Relaxed structures from a DFT study of interstitial Hf near the interface of monoclinic HfO2(001) on amorphous SiO2

They can include metastable forms and reference structures, such as a clean host or a free molecule. Learned potentials proposed many of the starting structures, and made any amorphous part.

A periodic cell (Hf101O356Si78, charge -2), relaxed in HSE06:
535
Lattice="11.5873 11.5557 0 -11.3424 11.5557 0 0 0 26.6217" pbc="T T T"
O 2.923 8.565 0.038
O 0.659 15.616 0.041
O -1.006 1.856 0.07
O -3.568 8.804 0.134
O 7.977 8.878 0.1
O 3.449 11.274 0.086
O -0.825 13.361 0.122
O 3.02 20.183 0.052
O 1.241 6.7 0.187
O -7.876 11.35 0.233
O 1.313 18.284 0.196
O 6.243 15.667 0.303
O -5.411 15.853 0.366
O 5.484 7.134 0.524
O 0.618 9.272 0.5
O 2.908 13.814 0.507
O -1.683 16.821 0.524
O 0.731 20.864 0.476
O -1.879 5.313 0.579
O 7.597 11.818 0.622
Hf 3.623 6.656 0.697
Hf 5.719 11.385 0.673
O -8.503 14.077 0.726
O -6.03 6.957 0.798
O -3.929 11.637 0.788
Hf -5.9 11.434 0.875
Hf -1.323 20.57 0.947
Hf -1.473 9.025 1.009
Hf 3.635 18.323 0.957
Hf 0.876 2.219 1.105
Hf -3.648 15.93 1.056
Hf -3.748 4.471 1.249
Hf 0.909 13.759 1.224
Hf -2.288 12.371 1.39
Hf 9.29 12.355 1.382
Hf 4.824 14.716 1.386
Hf 2.422 10.045 1.544
Hf -8.994 10.165 1.463
Hf -6.697 14.775 1.456
Hf 0.13 5.563 1.568
Hf 6.834 7.944 1.612
Hf 0.247 17.125 1.562
Hf -4.661 7.945 1.698
O -10.151 11.865 1.742
O 1.334 11.846 1.783
O 8.417 14.236 1.815
O 3.72 16.428 1.753
O 3.639 5.02 1.893
O -5.67 9.643 1.884
O 5.874 9.711 1.874
O -3.065 14.229 1.891
O -0.834 7.351 2.004
O -0.698 18.904 1.983
O -3.602 17.68 2.346
O -1.35 10.701 2.402
O 10.134 10.68 2.382
O -5.887 12.987 2.424
O 5.585 12.982 2.359
O 0.913 3.772 2.499
O -3.737 6.137 2.49
O -8.171 8.356 2.548
O 1.037 15.326 2.53
O 3.261 8.346 2.561
O -0.631 1.738 2.704
O -2.854 8.656 2.729
O 8.618 8.653 2.696
O -0.504 13.3 2.746
O 3.855 10.936 2.779
O -7.564 10.969 2.816
O -5.027 15.553 2.834
O 6.406 15.555 2.826
O 1.816 17.828 2.796
O 1.562 6.26 2.89
O -1.148 5.103 3.225
O 3.655 14.387 3.23
O -0.982 16.675 3.235
O 1.224 9.72 3.25
O -3.171 12.133 3.342
O 8.274 12.101 3.275
O 1.408 21.314 3.256
O 5.865 7.53 3.401
O -7.755 14.453 3.354
O -5.566 7.563 3.532
Hf 0.329 11.543 3.635
Hf -11.114 11.553 3.612
Hf 2.608 4.657 3.714
Hf -1.963 6.952 3.706
Hf 4.836 9.311 3.706
Hf 7.277 13.827 3.671
Hf -4.192 13.864 3.713
Hf 2.738 16.165 3.68
Hf -1.856 18.506 3.663
Hf -6.64 9.323 3.754
Hf 4.091 12.582 4.021
Hf -0.593 3.332 4.107
Hf 1.768 7.926 4.108
Hf -2.806 10.305 4.094
Hf 8.669 10.286 4.069
Hf -7.371 12.617 4.068
Hf -0.48 14.903 4.146
Hf -5.026 17.217 4.116
Hf 1.881 19.509 4.085
Hf -5.148 5.665 4.183
O 2.057 12.322 4.414
O -9.407 12.355 4.41
O -2.607 3.031 4.496
O 4.331 5.386 4.522
O -4.82 10.045 4.451
O 6.657 9.99 4.454
O -2.471 14.596 4.532
O 4.44 16.931 4.478
O -0.127 19.126 4.535
O -0.251 7.562 4.576
O -0.924 10.545 5.05
O 10.543 10.544 5.025
O 5.984 12.855 5.026
O 1.291 3.627 5.102
O -3.249 5.921 5.126
O -5.483 12.865 5.08
O 1.429 15.176 5.095
O -3.133 17.473 5.071
O -7.837 8.232 5.154
O 3.646 8.237 5.152
O -0.32 1.458 5.324
O 4.381 10.701 5.334
O -0.189 13.013 5.341
O 2.075 6.068 5.435
O -2.52 8.375 5.384
O -7.094 10.702 5.37
O -4.733 15.324 5.399
O 6.731 15.319 5.383
O 2.181 17.615 5.401
O -2.392 19.926 5.358
O -0.965 4.376 5.946
O 1.363 8.972 5.912
O -3.185 11.274 5.948
O 8.28 11.289 5.907
O 3.721 13.583 5.899
O 1.483 20.517 5.907
O 5.969 6.612 6.018
O -7.752 13.569 5.964
O -0.838 15.937 5.958
O -5.512 6.571 6.065
Hf 1.58 1.738 6.276
Hf -2.968 4.049 6.326
Hf -0.614 8.619 6.334
Hf 6.283 10.949 6.269
Hf -5.188 10.963 6.294
Hf 1.716 13.283 6.271
Hf -2.854 15.611 6.336
Hf -0.491 20.173 6.313
Hf 3.949 6.353 6.367
Hf 4.041 17.907 6.359
Hf -8.369 9.648 6.736
Hf 3.108 9.645 6.726
Hf -1.439 11.969 6.704
Hf 10.025 11.964 6.683
Hf -6.024 14.303 6.73
Hf 5.441 14.297 6.702
Hf 0.766 5.058 6.778
Hf -3.768 7.341 6.784
Hf 0.898 16.617 6.771
Hf -3.644 18.902 6.759
O -9.347 11.433 7.037
O 2.14 11.438 7.043
O -4.761 9.114 7.102
O 6.727 9.125 7.108
O -2.375 13.787 7.138
O 9.092 13.781 7.123
O 4.481 16.078 7.132
O 4.379 4.535 7.164
O -0.153 6.853 7.24
O -0.029 18.408 7.222
O -0.588 10.278 7.648
O 6.332 12.6 7.649
O -0.465 21.833 7.631
O 1.651 3.356 7.72
O -5.132 12.601 7.68
O 1.774 14.907 7.707
O -2.772 17.22 7.748
O -2.894 5.651 7.768
O -7.469 7.955 7.763
O 4.005 7.963 7.765
O 0.1 1.292 7.946
O -6.683 10.519 7.942
O 4.789 10.516 7.923
O 0.229 12.841 7.948
O -2.113 8.19 8.044
O -4.314 15.182 7.999
O 7.147 15.175 7.985
O 2.572 17.47 8.032
O -1.984 19.748 8.029
O 2.451 5.916 8.053
O 2.007 9.294 8.503
O -2.51 11.637 8.53
O 8.946 11.63 8.507
O 4.406 13.983 8.533
O 2.127 20.855 8.508
O -0.314 4.703 8.618
O -7.046 13.996 8.568
O -0.187 16.261 8.613
O -4.796 7.035 8.687
O 6.659 7.028 8.667
Hf -5.797 8.805 8.933
Hf 5.671 8.804 8.926
Hf -10.379 11.112 8.863
Hf 1.09 11.105 8.865
Hf -3.432 13.423 8.9
Hf 8.037 13.423 8.885
Hf 3.323 4.211 8.977
Hf 3.448 15.759 8.957
Hf -1.11 18.066 9.049
Hf -1.232 6.509 9.063
Hf 9.378 9.832 9.342
Hf 4.83 12.147 9.27
Hf -6.639 12.151 9.29
Hf 0.161 2.893 9.369
Hf -4.36 5.199 9.415
Hf 2.489 7.551 9.444
Hf -2.089 9.832 9.357
Hf 0.283 14.447 9.36
Hf -4.244 16.762 9.42
Hf 2.614 19.107 9.441
O -4.077 9.54 9.734
O 7.396 9.525 9.737
O -8.64 11.821 9.665
O 2.833 11.807 9.662
O -1.828 2.441 9.866
O 0.525 7.104 9.929
O -1.703 13.991 9.87
O -6.246 16.457 9.873
O 5.22 16.452 9.854
O 0.649 18.658 9.914
O -0.211 10.127 10.204
O 6.711 12.396 10.246
O -0.091 21.686 10.194
O 2.018 3.18 10.317
O -4.755 12.396 10.267
O 2.142 14.733 10.298
O -2.505 5.369 10.385
O -7.042 7.736 10.387
O 4.423 7.738 10.389
O -2.384 16.92 10.37
O 0.463 0.991 10.549
O -6.328 10.228 10.519
O 5.142 10.229 10.506
O 0.59 12.543 10.542
O -4.009 14.845 10.531
O 7.458 14.847 10.52
O 2.831 5.6 10.649
O 2.955 17.154 10.627
O -1.65 19.455 10.739
O -1.777 7.904 10.752
O 2.107 8.834 11.109
O -2.494 10.945 11.147
O 8.973 10.953 11.134
O -7.025 13.169 11.084
O 4.443 13.179 11.056
O 2.233 20.386 11.103
O -0.089 15.429 11.244
O -0.213 3.877 11.257
O -4.747 6.126 11.53
Hf -9.023 12.771 11.526
Hf 2.447 12.768 11.511
O -4.622 17.689 11.529
Hf -2.249 3.638 11.572
Hf 4.714 5.932 11.626
Hf -4.407 10.465 11.604
Hf 7.065 10.46 11.596
Hf -2.127 15.186 11.569
Hf 4.837 17.484 11.612
Hf 0.11 8.249 11.713
Hf 0.237 19.799 11.701
Hf -0.706 11.531 11.826
Hf 10.758 11.528 11.828
Hf -5.214 13.76 11.796
Hf 6.251 13.758 11.777
Hf -7.619 9.469 11.895
Hf 3.848 9.471 11.886
Hf 1.552 4.594 12.04
Hf 1.676 16.148 12.014
O -8.453 11.14 12.344
O 3.024 11.146 12.343
Hf -3.064 7.043 12.408
O -3.951 8.769 12.39
O 7.533 8.773 12.397
Hf -2.931 18.598 12.4
O -6.332 15.42 12.495
O 5.135 15.42 12.479
O 1.455 6.878 12.586
O 1.586 18.425 12.567
O -0.436 9.841 12.716
O -0.315 21.387 12.704
O -1.705 13.203 12.793
O 9.762 13.205 12.789
O 2.665 14.452 12.834
O 2.545 2.896 12.86
O -4.14 12.232 12.883
O 7.327 12.235 12.869
O -7.461 7.713 12.997
O 4.003 7.721 12.998
O -3.722 14.631 13.037
O 7.739 14.633 13.024
O -2.129 4.956 13.085
O -6.019 10.519 13.097
O 5.455 10.518 13.082
O 0.816 12.22 13.146
O -1.996 16.511 13.066
O -0.991 7.078 13.207
O -10.652 12.214 13.161
O -0.853 18.629 13.19
O 3.286 5.402 13.279
O 3.412 16.947 13.264
Si 4.118 14.677 13.529
Si 2.717 6.894 13.591
O -6.555 13.17 13.618
O 4.902 13.171 13.587
Si -3.091 13.264 13.64
Si 8.373 13.268 13.628
Si -7.341 14.674 13.553
O 0.595 16.331 13.64
Si 2.839 18.437 13.582
O 0.46 4.783 13.661
Si -0.893 5.58 13.947
Si -0.757 17.129 13.925
Si -6.306 11.62 14.248
Si 5.157 11.627 14.222
O 1.614 9.844 14.276
O 1.733 21.388 14.276
O -3.418 6.958 14.398
O -3.258 18.491 14.389
Si -10.635 11.288 14.474
Si 0.833 11.3 14.462
O 4.008 15.078 15.047
O 2.315 7.429 15.069
O -0.666 11.037 15.066
O 10.785 11.016 15.053
O -7.543 11.098 15.102
O 3.931 11.087 15.081
O -7.432 15.1 15.064
O 2.429 18.967 15.059
O -3.139 13.243 15.263
O 8.326 13.261 15.252
O -5.192 11.802 15.393
O 6.263 11.838 15.367
O -1.089 5.358 15.547
Si 1.634 8.823 15.544
O -0.949 16.89 15.52
Si 1.749 20.361 15.54
O -2.468 9.123 15.568
O 8.973 9.107 15.588
O -9.842 11.959 15.741
O 1.638 11.99 15.711
Si -3.231 7.695 15.799
Si -3.086 19.206 15.804
O 0.095 8.672 15.984
Si -1.088 9.794 16.026
O 0.206 20.21 15.974
Si -0.978 21.332 16.018
Si -4.439 12.944 16.236
Si 7.014 12.977 16.21
Si -8.566 11.14 16.333
Si 2.904 11.161 16.304
O -5.338 14.291 16.439
O 6.128 14.334 16.412
O 6.814 7.817 16.488
O -4.659 7.966 16.484
Si -6.728 15.139 16.504
Si 4.731 15.172 16.472
O -8.99 9.599 16.682
O 2.474 9.631 16.683
O 4.893 16.752 16.747
O 4.799 5.149 16.824
O -2.431 6.9 16.994
O -2.245 18.441 16.989
Si -1.219 5.84 17.083
Si -1.048 17.365 17.057
O 0.163 6.538 17.546
O 10.26 10.346 17.507
O -1.211 10.351 17.519
O -7.809 14.511 17.51
O 3.672 14.565 17.517
O 0.351 18.043 17.506
O 4.566 7.724 17.612
O -7.946 11.878 17.615
O 3.52 11.924 17.572
O -6.853 7.734 17.704
O -4.101 12.347 17.694
O 7.324 12.374 17.674
Si 6.064 8.352 17.794
O 6.312 9.943 17.797
Si 4.208 6.17 17.94
Si -5.359 8.372 17.864
Si 4.372 17.723 17.941
O -5.183 9.96 18.02
O 2.627 5.993 18.114
O -1.29 16.215 18.212
O 2.802 17.57 18.186
O -1.464 4.705 18.258
Si -8.242 13.26 18.421
Si 3.21 13.295 18.383
O 1.525 1.734 18.746
Si 7.024 11.107 18.667
O 1.642 13.338 18.73
Si 1.207 6.375 18.759
Si -4.405 11.16 18.785
Si 1.347 17.918 18.764
Si -1.371 10.625 19.087
Si 10.056 10.618 19.069
O -4.779 7.715 19.24
O 5.193 17.196 19.225
O 4.96 5.748 19.297
O 6.553 7.835 19.256
O 8.455 10.719 19.333
O -2.96 10.736 19.396
O -0.565 11.97 19.445
O 10.851 11.967 19.44
O 1.339 7.749 19.576
O 1.393 19.293 19.584
Si -0.756 4.408 19.724
O 0.647 5.218 19.736
O 4.123 13.322 19.696
O -7.317 13.35 19.721
Si -0.62 15.959 19.701
O 0.799 16.742 19.721
O 5.938 11.394 19.821
Si 0.382 1.489 19.871
O -0.685 9.424 19.934
Si 0.53 13.063 19.883
O -0.635 20.969 19.934
O -0.441 2.861 20.007
O -5.402 11.587 19.964
Si -5.291 6.437 20.084
Si 6.085 6.55 20.128
O -0.312 14.42 20.056
O -3.957 17.197 20.337
O -4.043 5.485 20.389
O -9.689 10.13 20.425
O 1.855 10.142 20.434
Si 0.763 8.936 20.479
Si 0.812 20.48 20.485
Si 4.968 12.356 20.667
Si -6.51 12.43 20.785
O -1.552 16.516 20.894
O -1.656 4.878 20.988
O -10.19 12.551 21.224
O 1.336 12.559 21.217
O -6.034 6.796 21.485
O 5.374 6.931 21.542
O -7.698 11.534 21.464
O 3.835 11.559 21.536
O 6.01 13.256 21.492
Si -3.032 16.609 21.523
Si -3.121 5.016 21.629
Si -9.284 11.226 21.562
Si 2.236 11.239 21.579
O -5.661 13.373 21.765
O 0.616 8.469 22.024
O -3.556 15.132 21.954
O 5.343 15.72 21.96
O -5.992 15.907 21.955
O 0.658 20.022 22.032
O 7.876 15.141 22.176
Si 6.376 14.541 22.375
Si -5.056 14.692 22.472
Si 4.987 5.77 22.621
Si 5.124 17.215 22.554
O -3.188 6.155 22.799
O -3.099 17.686 22.754
O -9.75 10.583 22.994
O 1.793 10.576 23.007
O 3.471 5.679 23.083
O 3.633 17.337 23.088
Si 0.825 9.299 23.395
Si 0.869 20.871 23.396
O -5.512 5.768 23.855
O 5.893 6 23.934
O 6.157 14.005 23.892
O -0.558 21.357 23.945
O -0.588 9.795 23.952
Si -3.982 18.167 24.04
Si -4.147 6.566 24.061
Si -5.503 11.504 24.05
O -5.05 14.56 24.057
O 1.377 5.027 24.207
O 7.214 8.198 24.248
O -7.079 12.021 24.244
O -0.394 3.065 24.341
O -4.451 8.122 24.293
O -1.193 12.204 24.337
O 10.305 12.261 24.298
O 1.795 16.233 24.35
Si 2.964 4.853 24.401
O -0.102 14.498 24.414
O 3.284 3.281 24.504
O -3.062 10.221 24.5
O 8.309 10.464 24.49
O 1.388 8.361 24.579
O 3.644 12.934 24.584
Si 3.313 16.7 24.557
O 1.46 19.934 24.57
O -1.029 5.504 24.738
O -0.674 17.01 24.745
Si -1.583 10.702 24.816
Si 9.845 10.793 24.79
Si 4.906 13.949 24.894
O 4.218 15.396 24.904
Si 0.143 4.44 24.996
Si 0.428 15.883 25.059
Si -0.384 1.699 25.17
Si -0.255 13.135 25.22
Si -4.166 9.359 25.308
Si 7.322 9.446 25.284
Si -4.586 13.537 25.335
O -3.472 6.054 25.45
O -3.24 17.567 25.364
Hf -8.064 13.093 25.491
O 1.151 1.361 25.611
O -5.459 10.284 25.637
O 3.493 5.641 25.695
O 5.975 10.21 25.688
O 1.252 12.593 25.674
O 3.576 17.732 25.709
Si -1.905 6.237 25.847
Si -1.674 17.734 25.784
O -1.369 7.721 26.041
Si 2.884 12.602 25.982
O -1.205 19.24 26
Si 1.4 8.184 26.182
Si 1.518 19.763 26.172
O -1.458 10.735 26.429
O 10.002 10.771 26.407
O -6.138 13.392 26.417
O 5.32 13.351 26.36
O 0.458 4.136 26.587
